Rb2SO2F4 (I4/mmm)

Rb2SO2F4 was built from Rb2TeO2F4 (I4/m; itself a constructed crystal) by replacing Te by S.

We optimised the atoms and lattice with plane-wave r2SCAN in our DFT code, keeping the symmetry. For comparison we relaxed it with the hybrid HSE06 (our DFT code) and PBEsol (our DFT code).

Computing times, on virtual CPUs of a shared AMD EPYC server
Method | k-points | One run
r2SCAN (our DFT code) | 6×6×6 | 37 s on 1 CPU
PBEsol (our DFT code) | 6×6×6 | 22 s on 1 CPU
MS-PBEl (VASP) | 6×6×6 | not given
r2SCAN+D3(BJ) (our DFT code) | 6×6×6 | 26 s on 1 CPU
HSE06 (our DFT code) | 3×3×3 | 37 s on 1 CPU
CAM-B3LYP (VASP) | 3×3×3 | not given
One run is the wall time to compute the 9-atom cell from scratch, at fixed geometry with those k-points, plus any analysis of its bands, orbitals and charges, which differs between methods. Semilocal runs correct the energies, forces and stresses of HSE06 (our DFT code) and CAM-B3LYP (VASP) for a coarse k-mesh, and a single run's time leaves them out.

The formation energy's elemental references include the S8 molecule. The HSE06 k-mesh is coarse, which can put its gap about 0.05 eV off.

data_Rb2SO2F4
_symmetry_space_group_name_H-M 'I4/mmm'
_symmetry_Int_Tables_number 139
_cell_length_a 5.889
_cell_length_b 5.889
_cell_length_c 8.605
_cell_angle_alpha 90
_cell_angle_beta 90
_cell_angle_gamma 90
loop_
_atom_site_label
_atom_site_fract_x
_atom_site_fract_y
_atom_site_fract_z
O1 0 0 0.1723
F1 0.2125 0.2125 0
Rb1 0 0.5 0.25
S1 0 0 0

S has 4 F at 1.77 and 2 O at 1.48 Å.

At 0 K, r2SCAN finds no imaginary vibration at the zone centre.

Property | r2SCAN | HSE06 | PBEsol
Band gap (eV) | 5.02 | 6.46 | 4.24
Formation energy (eV/atom) | −2.093 | −1.970 | −2.013
Volume per atom (Å³) | 16.58 | 17.28 | 16.61
Mean static permittivity | 5.5 | n/a | 6.0
Bulk modulus (GPa) | n/a | 19 | 20
Harmonic-mean electron mass (m_e) | 0.798 | 0.644 | 0.820

In r2SCAN the gap is direct; the valence edge is mainly O p and F p. CAM-B3LYP typically makes a semiconductor's gap 2.5 eV too wide. The hybrid CAM-B3LYP in the program VASP disagrees on the band gap, giving 9.73 eV. LDA in the program GPAW disagrees on the volume per atom, giving 14.65 Å³.